Relaxed surfaces of DySbO3 (Pnma)

Miller indices refer to the conventional cell with roughly a = 6.2 Å, b = 8.1 Å, c = 5.5 Å. A slab's termination, or an adsorbate's site, needn't be the most stable one. Unless it was free, the lattice is the bulk crystal's, which may come from another functional.

A (001) slab (8 Dy, 24 O and 8 Sb atoms), relaxed in r2SCAN:
40
Lattice="6.3483 0 0 0 8.2783 0 0 0 25.6386" pbc="T T F"
O 1.296 0.647 7.88
O 1.296 3.492 7.88
O 3.574 6.209 7.964
Sb 5.562 6.209 8.182
Sb 0.045 2.07 8.26
Dy 3.031 0.003 8.828
Dy 3.031 4.137 8.828
O 5.295 4.703 9.42
O 5.295 7.715 9.42
O 3.528 2.07 9.665
O 0.221 2.07 10.298
O 2.022 4.788 10.646
O 2.022 7.63 10.646
Dy 6.319 0.027 11.303
Dy 6.319 4.112 11.303
Sb 3.265 6.209 11.417
Sb 3.112 2.07 11.601
O 4.275 0.566 12.239
O 4.275 3.574 12.239
O 6.022 6.209 12.311
O 2.848 6.209 13.328
O 1.1 0.566 13.4
O 1.1 3.574 13.4
Sb 6.286 2.07 14.038
Sb 0.091 6.209 14.222
Dy 3.145 0.027 14.336
Dy 3.145 4.112 14.336
O 5.196 4.788 14.992
O 5.196 7.63 14.992
O 3.395 2.07 15.34
O 0.354 2.07 15.974
O 2.121 4.703 16.219
O 2.121 7.715 16.219
Dy 6.205 0.003 16.81
Dy 6.205 4.137 16.81
Sb 3.219 2.07 17.378
Sb 2.388 6.209 17.456
O 0.4 6.209 17.674
O 4.47 0.647 17.758
O 4.47 3.492 17.758

A (010) slab (8 Dy, 24 O and 8 Sb atoms), relaxed in r2SCAN:
40
Lattice="5.598 0 0 0 6.3483 0 0 0 31.8966" pbc="T T F"
Sb 3.17 3.114 7.568
O 1.313 3.081 8.007
O 3.994 1.732 8.785
O 3.749 4.481 8.912
Dy 0.015 3.262 9.682
Dy 2.866 0.042 9.766
O 0.806 5.355 10.287
O 1.807 1.892 10.562
O 3.749 6.054 11.748
O 4.626 2.826 11.8
Sb 2.664 3.173 11.821
Sb 0.144 0.068 11.865
O 0.829 5.15 13.287
O 2.029 2.065 13.386
Dy 5.577 3.117 13.875
Dy 2.816 6.308 13.886
O 4.8 1.047 14.476
O 3.614 4.27 14.47
O 1.863 0.25 15.942
Sb 2.889 3.046 15.919
O 0.936 3.424 15.955
Sb 5.508 6.22 15.978
O 4.783 1.096 17.427
O 3.597 4.221 17.421
Dy 5.581 3.134 18.011
Dy 2.82 6.291 18.022
O 0.77 5.239 18.511
O 1.97 1.976 18.609
Sb 2.655 3.242 20.032
O 4.648 2.88 20.148
O 3.771 6 20.096
Sb 0.134 6.347 20.075
O 0.992 5.066 21.334
O 1.993 2.181 21.61
Dy 5.531 3.216 22.131
Dy 2.784 0.088 22.214
O 4.648 1.306 22.984
O 4.403 4.906 23.111
O 1.486 6.255 23.889
Sb 5.227 6.288 24.329
